Relaxed structures: amorphous SiO2/HfO2 with an oxide layer of 75% Gd and 25% Ti

Each slab has the added oxide between SiO2 below and HfO2 above. Learned potentials melted, quenched and relaxed it. DFT then relaxed only its middle, for up to 12 steps.

A slab (Gd6Hf24O109Si24Ti2), relaxed in r2SCAN:
165
Lattice="10.5 0 0 0 10.5 0 0 0 29" pbc="T T F"
O 9.89 1.242 5.111
O 2.17 0.05 5.152
O 4.675 0.869 5.177
O 7.197 1.579 5.354
O 4.207 8.718 5.513
O 5.341 3.475 5.632
Si 0.76 0.581 5.804
Si 3.661 10.243 5.782
Si 5.706 1.906 5.897
O 4.379 6.017 5.891
O 2.787 3.875 5.993
Si 8.631 1.666 6.104
Si 4.265 4.461 6.346
Si 4.683 7.5 6.504
O 0.191 9.733 6.511
O 1.183 1.843 6.729
O 8.65 3.185 6.693
O 0.354 4.46 6.662
O 6.298 7.531 6.765
Si 1.56 3.396 6.941
O 8.454 5.859 7.068
O 8.646 0.603 7.347
Si 9.352 4.511 7.297
O 3.704 10.429 7.407
O 5.608 1.663 7.514
O 8.622 8.437 7.649
Si 7.62 7.162 7.652
Si 9.533 9.768 7.653
O 3.813 7.754 7.859
O 4.452 4.374 7.97
Si 4.726 0.668 8.437
O 2.054 3.38 8.486
O 9.582 4.357 8.893
Si 3.272 4.3 9.107
O 10.257 10.017 9.054
O 7.14 6.751 9.163
Si 3.272 7.347 9.292
O 3.726 1.48 9.393
O 2.811 5.824 9.388
O 5.437 10.103 9.439
O 1.977 8.267 9.652
O 4.44 7.819 10.325
O 3.701 3.711 10.537
Si 9.707 4.819 10.479
Si 9.821 10.319 10.553
Si 7.196 6.197 10.697
Si 4.798 9.35 10.742
O 8.318 9.816 10.801
Si 3.527 2.118 10.868
O 8.117 4.886 10.894
O 10.311 6.244 10.912
O 9.951 1.333 10.997
Si 1.983 8.943 11.109
O 3.307 9.873 11.245
O 1.994 1.937 11.414
O 10.487 3.738 11.447
O 5.777 5.864 11.359
O 0.451 9.471 11.422
O 7.866 7.418 11.593
Si 0.481 2.258 11.84
O 4.597 1.523 11.875
O 5.938 9.306 11.899
Si 7.524 8.983 11.957
O 2.047 7.84 12.279
Gd 10.145 7.451 12.715
Si 5.387 5.515 12.911
O 5.447 3.955 13.17
O 3.904 6.157 13.184
O 8.312 9.205 13.32
O 0.312 1.843 13.43
Si 2.679 7.082 13.598
Gd 4.947 2.1 13.874
O 6.445 6.217 13.912
O 1.304 6.279 13.946
O 0.569 9.691 14.326
Si 0.135 0.719 14.601
O 3.027 2.543 14.683
O 3.032 8.188 14.729
O 9.105 6.978 14.778
O 9.134 0.829 15.239
Gd 8.608 9.027 15.522
O 6.143 1.084 15.606
Hf 7.39 5.913 15.586
O 8.901 4.519 15.679
Gd 0.296 5.806 15.783
O 1.041 0.919 16.035
Gd 7.906 2.594 16.047
O 6.247 4.176 16.007
Hf 2.219 9.341 16.1
O 6.8 7.886 16.187
Ti 2.447 2.381 16.299
O 1.27 3.77 16.34
O 0.615 8.111 16.447
O 3.546 0.492 16.518
Ti 5.293 0.874 17.192
O 3.571 8.567 17.515
O 3.946 2.849 17.569
O 6.845 5.953 17.696
Hf 5.575 7.731 17.829
O 9.123 9.628 17.813
O 6.485 2.297 17.921
O 9.207 2.373 17.874
Hf 5.575 4.3 17.945
O 4.353 5.971 17.895
O 9.501 6.183 17.926
O 5.973 9.836 17.94
O 1.493 6.084 17.967
Hf 10.458 0.72 18.083
O 1.376 9.753 18.303
Gd 0.336 4.111 18.384
Hf 0.359 7.75 18.437
O 1.465 2.024 18.478
Hf 2.974 6.018 19.401
Hf 8.129 6.03 19.387
O 6.968 7.806 19.357
Hf 3.108 9.318 19.401
Hf 7.926 2.477 19.53
Hf 3.115 2.625 19.486
O 6.97 4.271 19.464
Hf 7.928 9.586 19.507
O 3.892 0.718 19.752
O 1.941 4.281 19.779
O 1.831 7.743 19.817
O 9.649 0.718 19.893
O 7.052 0.762 19.939
O 4.406 4.207 19.852
O 4.375 7.782 19.866
O 9.46 7.83 19.932
O 9.372 4.261 19.972
O 3.134 2.506 21.556
O 8.385 2.5 21.552
O 3.127 6.016 21.56
O 8.378 6.01 21.553
O 3.125 9.513 21.557
O 8.375 9.511 21.551
O 0.412 2.508 21.744
O 5.661 2.508 21.744
O 0.405 6.01 21.752
O 5.653 6.011 21.754
O 0.403 9.511 21.751
O 5.652 9.509 21.753
Hf 4.54 0.76 22.04
Hf 9.79 0.76 22.037
Hf 4.545 4.257 22.041
Hf 9.796 4.255 22.035
Hf 4.538 7.761 22.045
Hf 9.79 7.761 22.037
Hf 1.877 2.508 23.139
Hf 7.129 2.505 23.136
Hf 1.876 6.01 23.142
Hf 7.128 6.008 23.138
Hf 1.873 9.511 23.141
Hf 7.126 9.508 23.137
O 3.168 0.76 23.514
O 8.419 0.755 23.51
O 3.172 4.259 23.51
O 8.423 4.254 23.504
O 3.167 7.765 23.517
O 8.419 7.76 23.508
O 0.726 0.763 23.566
O 5.978 0.761 23.565
O 0.732 4.257 23.565
O 5.984 4.256 23.565
O 0.726 7.76 23.565
O 5.979 7.759 23.568

A slab (Gd6Hf24O109Si24Ti2), relaxed in r2SCAN:
165
Lattice="10.5 0 0 0 10.5 0 0 0 29" pbc="T T F"
O 2.688 8.373 5.245
O 8.114 7.74 5.343
O 5.634 8.903 5.285
O 8.917 5.226 5.578
O 0.233 7.231 5.567
O 9.83 2.774 5.79
O 2.514 5.866 5.915
Si 4.132 8.754 5.947
O 7.098 3.295 5.994
Si 9.237 6.753 6.005
O 1.936 1.716 6.066
Si 1.753 7.309 6.093
Si 7.04 8.724 6.089
O 4.945 4.82 6.236
O 4.581 2.198 6.255
Si 8.638 3.799 6.291
O 7.721 10.191 6.309
Si 0.407 1.832 6.617
O 3.812 10.216 6.555
O 10.269 0.332 6.662
Si 5.612 3.394 6.659
Si 3.354 1.25 6.767
Si 3.883 5.871 6.811
O 4.424 7.41 6.835
Si 8.854 0.055 7.421
O 9.16 6.843 7.628
O 6.888 8.104 7.611
O 1.863 7.658 7.712
O 8.757 3.938 7.918
O 0.353 2.418 8.155
O 3.043 1.366 8.335
O 8.46 1.379 8.271
O 5.71 3.415 8.263
O 3.432 5.638 8.366
Si 8.254 7.881 8.483
O 9.001 9.326 8.466
Si 9.342 2.672 8.749
Si 2.546 6.866 8.99
O 1.186 6.322 9.684
Si 5.631 3.32 9.839
Si 3.209 1.562 9.947
O 8.011 7.45 10.017
O 3.328 7.719 10.097
O 9.278 2.731 10.342
O 4.157 2.857 10.255
O 3.963 0.248 10.544
O 6.685 2.249 10.486
O 6.007 4.756 10.501
O 1.84 1.939 10.759
Si 0.784 5.991 11.193
O 0.882 4.412 11.308
Si 8.046 2.45 11.357
O 9.836 6.542 11.624
Si 8.412 7.344 11.601
Si 3.328 7.583 11.732
Si 1.45 3.02 11.935
Si 6.56 4.934 12.005
O 1.855 6.856 12.143
Si 4.263 10.283 12.099
O 7.856 3.893 12.169
O 4.615 6.852 12.245
O 7.252 6.376 12.325
O 3.105 9.101 12.359
O 8.245 1.413 12.54
O 8.494 8.654 12.49
O 5.7 9.737 12.546
O 2.727 3.47 12.861
O 3.945 1.121 12.96
O 0.322 2.568 13.028
O 5.543 4.493 13.174
Ti 4.611 2.698 13.578
Gd 7.493 10.145 13.741
Gd 1.006 8.226 14.064
Gd 5.622 6.923 14.198
O 6.181 2.128 14.256
Gd 8.303 3.024 14.357
O 3.373 7.399 14.561
O 10.404 9.937 14.708
Gd 1.383 3.351 14.757
O 10.054 6.848 14.757
O 3.647 2.825 15.164
O 9.97 4.277 15.267
O 8.73 1.187 15.492
O 7.766 5.453 15.526
O 6.454 8.727 15.454
Si 9.39 5.753 15.72
Si 10.167 0.512 15.864
O 4.974 5.637 15.979
O 0.881 1.626 16.067
Ti 3.062 7.03 16.244
O 1.646 8.297 16.2
O 2.221 5.238 16.257
Hf 3.932 4.096 16.542
O 9.774 6.045 17.331
O 4.361 7.791 17.355
Hf 6.191 8.872 17.424
O 10.331 10.41 17.45
Gd 6.737 5.138 17.586
O 5.14 0.151 17.726
O 5.264 3.18 17.69
O 7.852 3.164 17.853
O 2.594 3.352 17.931
O 7.617 10.37 17.931
O 2.423 0.021 18.028
O 0.096 3.404 18.05
O 7.318 7.251 17.978
Hf 1.326 8.847 18.089
Hf 1.197 1.684 18.217
O 2.132 6.927 18.24
Hf 6.507 1.615 18.296
Hf 1.112 5.113 18.331
O 4.721 5.324 18.884
O 10.183 8.5 19.144
Hf 9.101 3.403 19.422
Hf 8.824 6.916 19.366
Hf 3.873 7.116 19.4
Hf 9.001 10.268 19.378
Hf 3.947 10.449 19.419
Hf 3.913 3.424 19.515
O 5.079 8.723 19.511
O 10.235 1.46 19.552
O 10.213 5.3 19.711
O 5.077 1.707 19.756
O 7.716 5.123 19.772
O 7.759 1.63 19.906
O 2.519 1.759 19.883
O 2.44 4.992 19.93
O 2.519 8.772 19.861
O 7.873 8.676 20.011
O 3.671 3.425 21.534
O 8.922 3.417 21.536
O 3.677 6.917 21.534
O 8.926 6.92 21.534
O 3.676 10.415 21.537
O 8.925 10.417 21.536
O 1.146 3.418 21.731
O 6.396 3.419 21.73
O 1.152 6.92 21.726
O 6.401 6.92 21.733
O 1.149 10.419 21.732
O 6.399 10.418 21.728
Hf 2.262 1.669 22.02
Hf 7.513 1.669 22.02
Hf 2.265 5.17 22.018
Hf 7.513 5.169 22.02
Hf 2.268 8.67 22.02
Hf 7.517 8.669 22.021
Hf 4.925 3.419 23.118
Hf 10.176 3.417 23.12
Hf 4.93 6.918 23.12
Hf 10.183 6.919 23.115
Hf 4.933 10.417 23.118
Hf 10.18 10.416 23.12
O 0.826 1.668 23.547
O 3.636 1.674 23.489
O 6.076 1.667 23.543
O 8.885 1.669 23.493
O 0.826 5.169 23.541
O 3.633 5.172 23.494
O 6.075 5.168 23.544
O 8.886 5.172 23.491
O 0.832 8.667 23.543
O 3.641 8.668 23.494
O 6.082 8.67 23.545
O 8.892 8.67 23.494

A slab (Gd6Hf24O109Si24Ti2), relaxed in r2SCAN:
165
Lattice="10.5 0 0 0 10.5 0 0 0 29" pbc="T T F"
O 8.064 9.692 5.07
O 6.904 7.275 5.311
O 8.141 2.042 5.511
O 1.685 6.778 5.581
O 9.667 7.594 5.585
O 1.143 9.414 5.575
O 4.306 6.373 5.707
Si 8.178 8.204 5.775
O 1.596 1.596 5.888
O 2.412 4.269 5.949
Si 8.206 0.493 6.064
Si 0.683 7.931 6.109
Si 2.838 5.842 6.234
O 10.346 3.455 6.263
Si 5.647 7.048 6.363
Si 0.858 0.258 6.457
Si 1.409 3.101 6.522
O 9.749 0.4 6.579
Si 8.802 3.103 6.588
O 8.108 4.556 6.763
O 5.395 8.51 7.093
O 6.993 0.261 7.159
O 7.948 8.412 7.396
O 6.148 6.028 7.511
O 0.767 7.976 7.739
O 2.857 6.079 7.828
Si 6.639 9.309 7.828
O 8.52 2.298 7.984
O 1.36 10.481 7.979
O 1.627 2.932 8.109
Si 7.375 5.182 8.08
O 8.616 6.11 8.703
Si 0.899 9.18 8.83
O 6.852 3.969 9.014
Si 3.497 5.81 9.314
Si 7.663 2.6 9.368
O 9.725 8.8 9.389
O 6.509 9.367 9.409
Si 2.378 3.03 9.545
O 3.474 4.225 9.512
O 4.965 6.425 9.717
O 6.354 1.712 9.805
Si 9.062 7.298 9.775
O 3.446 1.847 9.868
O 1.732 8.782 10.125
O 2.412 6.314 10.37
O 8.829 2.77 10.5
Si 4.885 1.629 10.631
O 1.117 3.22 10.575
O 7.622 7.162 10.647
O 10.337 6.792 10.718
O 4.731 0.035 10.925
Si 6.024 6.782 10.924
Si 1.355 7.371 10.894
Si 6.009 9.594 10.931
Si 10.277 2.554 11.284
O 0.089 1.013 11.576
O 5.52 8.185 11.553
O 7.179 10.252 11.879
O 5.061 2.375 12.031
O 5.825 5.605 12.01
O 1.736 7.606 12.422
O 10.068 3.175 12.829
Si 7.619 10.021 13.414
O 9.162 9.548 13.501
Si 5.672 5.319 13.608
Gd 0.063 1.008 13.733
Si 2.376 8.277 13.703
O 3.884 8.898 13.696
Gd 5.861 2.406 13.989
O 7.01 4.437 13.989
O 4.487 4.332 14.135
O 6.462 9.17 14.135
Gd 9.205 4.737 14.237
O 1.286 9.415 14.18
O 5.551 6.754 14.314
O 9.796 6.808 14.296
O 7.643 0.895 14.379
Si 5.167 8.299 14.567
O 2.536 7.127 14.825
Ti 9.917 8.418 14.936
O 1.792 1.669 14.968
Gd 2.954 3.379 15.533
O 4.609 1.813 15.674
O 10.05 0.558 16.041
O 8.5 8.751 15.984
O 1.411 5.003 16.147
O 4.832 8.488 16.111
Gd 2.012 10.32 16.15
O 9.284 4.316 16.278
Hf 8.12 0.197 16.422
O 0.712 8.248 16.435
Ti 1.977 6.637 16.487
O 8.19 1.853 17.617
O 3.488 6.483 17.674
O 3.446 3.45 17.759
O 6.429 10.046 17.79
O 3.603 10.051 17.809
Gd 4.93 1.464 17.899
Hf 10.14 4.873 17.892
O 6.097 3.378 18.034
O 8.999 6.666 17.998
O 0.649 3.017 18.095
O 6.069 6.603 18.121
Hf 4.985 8.427 18.111
O 0.954 6.557 18.161
O 9.03 9.995 18.188
O 1.021 10.241 18.154
Hf 10.131 1.289 18.441
Hf 10.146 8.279 18.42
Hf 4.91 4.912 18.452
O 8.675 4.562 19.282
Hf 7.481 2.935 19.483
Hf 2.203 3.156 19.511
Hf 7.597 6.527 19.485
O 3.395 1.46 19.556
Hf 2.341 6.573 19.635
O 3.492 8.296 19.583
Hf 7.535 10.078 19.615
Hf 2.444 10.171 19.579
O 6.215 1.281 19.942
O 3.51 4.895 19.868
O 8.674 8.272 19.865
O 6.164 8.466 19.917
O 0.962 1.371 20.047
O 8.802 1.373 19.956
O 0.971 4.848 19.984
O 6.229 4.878 20.045
O 0.953 8.333 19.993
O 2.096 3.099 21.648
O 2.1 6.595 21.647
O 2.096 10.092 21.647
O 7.351 3.096 21.656
O 7.351 6.589 21.652
O 7.345 10.099 21.654
O 4.821 3.095 21.841
O 4.824 6.595 21.849
O 10.072 6.599 21.844
O 4.82 10.098 21.849
O 10.066 10.095 21.839
O 10.072 3.099 21.852
Hf 0.681 1.345 22.127
Hf 5.936 1.347 22.139
Hf 0.687 4.849 22.133
Hf 5.938 4.844 22.135
Hf 0.685 8.349 22.129
Hf 5.934 8.347 22.135
Hf 3.348 3.095 23.231
Hf 8.599 3.096 23.242
Hf 3.348 6.594 23.235
Hf 8.601 6.596 23.237
Hf 3.345 10.095 23.234
Hf 8.599 10.095 23.236
O 2.049 1.345 23.6
O 7.302 1.35 23.615
O 7.302 4.845 23.613
O 2.05 4.851 23.61
O 2.053 8.347 23.604
O 7.305 8.345 23.606
O 4.49 1.35 23.66
O 9.744 1.341 23.655
O 4.492 4.841 23.654
O 9.746 4.851 23.66
O 4.494 8.345 23.66
O 9.747 8.348 23.657

A slab (Gd6Hf24O109Si24Ti2), relaxed in r2SCAN:
165
Lattice="10.5 0 0 0 10.5 0 0 0 29" pbc="T T F"
O 3.106 8.949 5.187
O 0.48 10.253 5.216
O 5.95 8.423 5.339
O 4.925 0.256 5.668
O 8.492 9.428 5.775
O 8.967 1.576 5.917
Si 4.584 9.181 5.865
Si 1.683 9.349 5.91
O 7.892 6.78 6.013
Si 9.61 0.079 6.095
Si 7.364 8.308 6.183
O 0.907 7.991 6.304
O 6.48 2.259 6.431
O 8.209 4.13 6.607
O 10.202 5.732 6.726
Si 8.014 2.541 6.839
Si 5.309 1.259 6.872
Si 8.597 5.654 6.957
O 3.987 2.076 7.24
O 2.145 10.183 7.222
Si 0.682 6.831 7.382
O 4.511 8.769 7.459
O 10.131 0.107 7.652
O 2.105 6.207 7.754
O 7.072 8.589 7.766
O 5.833 0.377 8.135
Si 1.116 0.447 8.216
O 1.533 2.036 8.2
O 8.243 2.182 8.411
Si 3.064 2.583 8.439
Si 5.747 9.278 8.405
O 3.358 4.165 8.506
O 8.265 6.064 8.507
O 0.012 7.313 8.787
Si 2.675 5.5 9.073
O 3.927 6.472 9.505
Si 9.274 6.706 9.623
O 3.468 1.766 9.787
O 1.021 10.446 9.75
O 5.46 8.685 9.879
Si 7.75 2.401 9.955
O 6.34 3.218 10.115
O 2.848 8.667 10.155
O 1.811 5.124 10.401
Si 4.188 7.784 10.38
O 9.747 5.559 10.616
O 8.892 7.967 10.593
O 7.559 0.956 10.657
O 8.878 3.173 10.828
Si 1.847 9.673 10.871
O 4.089 4.347 11.104
Si 3.327 1.653 11.398
Si 5.397 3.459 11.441
Si 2.559 4.406 11.698
Si 9.507 4.379 11.692
O 2.692 0.205 11.797
O 0.882 8.696 11.813
Si 9.704 8.575 11.872
O 4.819 1.966 11.956
O 2.318 2.797 11.963
O 4.335 7.491 11.973
Si 7.798 0.361 12.144
O 9.239 10.076 12.107
O 0.269 4.026 12.586
O 6.678 9.822 12.576
O 6.095 4.163 12.659
O 8.497 5.049 12.804
O 2.48 5.307 13.046
O 9.47 7.569 13.118
O 8.029 1.563 13.245
Gd 5.856 8.159 13.498
Gd 2.666 7.505 13.551
Si 8.755 6.275 13.824
O 0.285 0.843 14.321
O 3.979 9.179 14.264
Gd 6.755 3.21 14.415
O 7.278 6.631 14.353
Gd 1.004 4.338 14.628
Ti 9.111 1.182 14.803
O 9.777 5.845 15.014
O 8.505 9.966 15.092
O 5.874 1.385 15.157
O 4.407 6.724 15.177
O 8.873 3.059 15.363
O 1.701 6.589 15.358
Hf 4.731 10.468 15.619
O 2.988 1.078 15.763
O 6.317 8.869 15.883
O 3.053 4.278 16.027
Hf 1.02 0.447 16.128
O 0.972 2.716 16.315
O 6.29 4.291 16.28
Ti 3.299 6.045 16.412
Si 7.88 9.198 16.358
Gd 6.577 6.499 16.5
O 8.628 7.737 16.529
O 9.692 1.099 16.748
Hf 0.077 6.981 16.674
O 0.852 8.977 16.726
Hf 2.921 2.611 17.148
Hf 9.568 3.22 17.26
O 0.296 4.974 17.328
O 4.606 10.354 17.581
O 4.712 5.788 17.714
O 7.966 9.927 17.78
O 8.202 5.002 17.876
O 2.051 6.783 17.889
O 1.77 0.753 18.009
O 7.627 2.318 18.175
O 4.606 2.724 18.174
Hf 6.276 3.739 18.164
O 10.18 7.255 18.768
O 1.914 3.321 18.87
O 6.757 7.271 18.864
Gd 1.54 8.882 18.917
O 9.907 2.302 19.108
Hf 8.417 0.715 19.162
Hf 1.315 5.296 19.157
O 3.991 8.265 19.327
Hf 8.448 6.265 19.391
Hf 4.767 10.102 19.422
Hf 4.905 6.515 19.552
Hf 1.155 1.607 19.653
O 6.465 4.955 19.926
O 10.28 10.374 19.887
O 2.9 0.033 20.045
O 3.172 5.396 20.008
O 6.669 10.472 20.002
O 10.044 5.015 20.05
O 1.353 1.159 21.612
O 4.854 1.159 21.616
O 8.354 1.16 21.615
O 1.355 6.411 21.621
O 4.854 6.407 21.619
O 8.357 6.411 21.618
O 1.357 3.883 21.811
O 4.856 3.88 21.812
O 8.357 3.884 21.816
O 1.357 9.132 21.814
O 4.857 9.13 21.81
O 8.355 9.132 21.812
Hf 3.107 4.997 22.101
Hf 6.607 4.995 22.1
Hf 10.106 4.998 22.103
Hf 3.108 10.245 22.096
Hf 6.607 10.246 22.099
Hf 10.105 10.246 22.097
Hf 1.356 2.408 23.198
Hf 4.855 2.408 23.202
Hf 8.356 2.408 23.201
Hf 1.355 7.661 23.206
Hf 4.856 7.659 23.202
Hf 8.355 7.66 23.203
O 3.106 1.113 23.566
O 6.607 1.112 23.573
O 10.106 1.113 23.569
O 3.106 3.554 23.626
O 6.605 3.554 23.627
O 10.109 3.554 23.625
O 3.107 6.363 23.574
O 6.606 6.364 23.572
O 10.105 6.365 23.577
O 3.107 8.806 23.626
O 6.604 8.805 23.627
O 10.105 8.807 23.625

A slab (Gd6Hf24O109Si24Ti2), relaxed in r2SCAN:
165
Lattice="10.5 0 0 0 10.5 0 0 0 29" pbc="T T F"
O 5.563 3.87 5.122
O 8.309 4.967 5.136
O 2.836 3.386 5.356
O 0.028 6.51 5.396
O 0.514 9.245 5.512
O 0.252 3.848 5.62
O 1.137 1.319 5.814
Si 7.028 4.199 5.824
Si 9.777 5.136 5.858
O 6.629 0.207 6.017
O 9.182 0.542 6.035
O 7.637 2.713 6.032
Si 4.324 3.213 5.998
O 4.456 1.588 6.127
Si 1.472 2.885 6.093
Si 0.607 7.782 6.226
O 4.326 9.26 6.176
Si 0.201 0.11 6.347
Si 7.81 1.194 6.532
O 2.194 7.564 6.544
Si 5.103 0.162 6.568
O 6.644 5.121 7.119
Si 3.623 8.075 7.115
O 4.559 6.758 7.328
O 4.365 4.037 7.421
O 9.522 5.233 7.445
O 10.154 7.907 7.549
O 1.792 2.909 7.684
Si 5.218 5.362 7.887
O 0.399 10.289 7.968
O 7.838 1.337 8.134
O 5.194 0.178 8.176
O 3.38 8.829 8.54
Si 10.381 8.952 8.781
Si 8.829 5.233 8.94
O 10.236 2.811 8.977
Si 1.237 3.496 9.086
O 1.526 5.147 9.101
Si 8.688 2.315 9.19
O 8.04 3.808 9.232
O 7.647 6.282 9.318
Si 4.171 10.022 9.278
O 5.204 5.583 9.476
O 0.848 7.935 9.646
O 9.163 9.426 9.709
O 2.938 0.361 9.896
O 9.889 5.709 10.116
Si 0.909 6.34 10.075
Si 6.468 5.988 10.395
O 1.848 3.011 10.489
O 5.051 9.484 10.516
O 8.656 1.436 10.557
Si 9.397 0.026 10.914
O 0.494 0.281 10.972
O 6.483 7.412 11.231
Si 2.075 0.083 11.259
O 6.533 4.862 11.527
O 1.695 6.486 11.491
O 4.028 3.704 11.718
Si 5.298 8.479 11.745
Si 2.603 2.955 11.936
O 2.262 9.122 11.915
O 4.111 7.447 12.092
O 2.671 1.263 12.222
O 8.675 9.932 12.203
O 6.152 2.357 12.263
Si 5.539 3.807 12.329
Si 2.508 7.578 12.423
O 6.026 9.244 12.957
Gd 7.927 7.989 13.062
Gd 7.195 0.862 13.249
O 1.87 3.345 13.287
O 5.493 4.444 13.829
O 9.865 7.596 13.945
O 2.267 7.307 13.982
O 8.835 1.907 14.107
O 0.75 10.165 14.112
Gd 1.886 1.506 14.53
O 7.035 6.86 14.735
Si 10.383 8.964 14.715
O 8.907 9.616 15.142
O 3.982 1.17 15.21
Ti 5.831 5.529 15.235
O 6.896 0.81 15.562
O 4.099 5.941 15.741
Hf 9.107 1.154 15.825
O 0.603 5.383 15.849
Gd 9.051 6.172 15.864
Hf 2.174 6.563 15.859
O 0.39 1.983 16.031
O 0.663 8.343 16.03
O 7.22 4.633 16.103
Ti 5.322 1.162 16.315
O 8.689 2.35 17.483
Gd 0.503 3.643 17.532
O 5.531 2.547 17.577
O 9.163 7.597 17.616
O 2.335 7.628 17.676
O 9.346 10.332 17.733
O 5.309 10.421 17.731
O 2.461 2.442 17.752
O 2.377 5.078 17.763
O 5.458 7.82 17.821
O 9.079 4.99 17.859
Gd 7.383 8.975 17.892
O 2.14 10.157 17.946
Hf 7.351 3.863 18.078
O 5.569 5.007 18.053
Hf 0.426 8.969 18.05
Hf 3.889 3.78 18.301
Hf 3.833 8.913 18.343
Hf 2.096 1.167 19.322
Hf 9.11 1.161 19.317
O 0.319 2.215 19.304
Hf 2.102 6.298 19.401
Hf 9.175 6.346 19.378
Hf 5.653 6.481 19.415
Hf 5.643 1.185 19.454
O 7.301 2.342 19.541
O 7.422 7.485 19.514
O 0.429 7.559 19.456
O 3.965 2.312 19.714
O 7.332 10.31 19.713
O 7.427 5.012 19.824
O 0.431 5.072 19.814
O 3.83 7.534 19.765
O 0.341 10.247 19.804
O 3.799 5.01 19.899
O 3.919 10.267 19.858
O 2.122 0.922 21.474
O 5.627 0.92 21.474
O 9.125 0.923 21.475
O 2.131 6.172 21.488
O 5.63 6.171 21.488
O 9.132 6.177 21.494
O 2.126 3.646 21.679
O 5.629 3.645 21.676
O 9.128 3.649 21.683
O 2.13 8.892 21.671
O 5.628 8.89 21.672
O 9.129 8.895 21.68
Hf 0.379 4.763 21.975
Hf 3.878 4.76 21.968
Hf 7.378 4.763 21.973
Hf 0.38 10.011 21.956
Hf 3.879 10.009 21.954
Hf 7.377 10.008 21.958
Hf 2.125 2.17 23.062
Hf 5.626 2.17 23.061
Hf 9.125 2.171 23.064
Hf 2.132 7.426 23.069
Hf 5.629 7.424 23.07
Hf 9.131 7.427 23.076
O 0.374 0.876 23.431
O 3.877 0.877 23.426
O 7.375 0.876 23.431
O 3.882 6.129 23.443
O 7.379 6.129 23.448
O 0.376 3.317 23.497
O 3.876 3.318 23.492
O 7.375 3.318 23.495
O 0.386 6.13 23.451
O 0.383 8.573 23.49
O 3.88 8.574 23.49
O 7.377 8.572 23.492
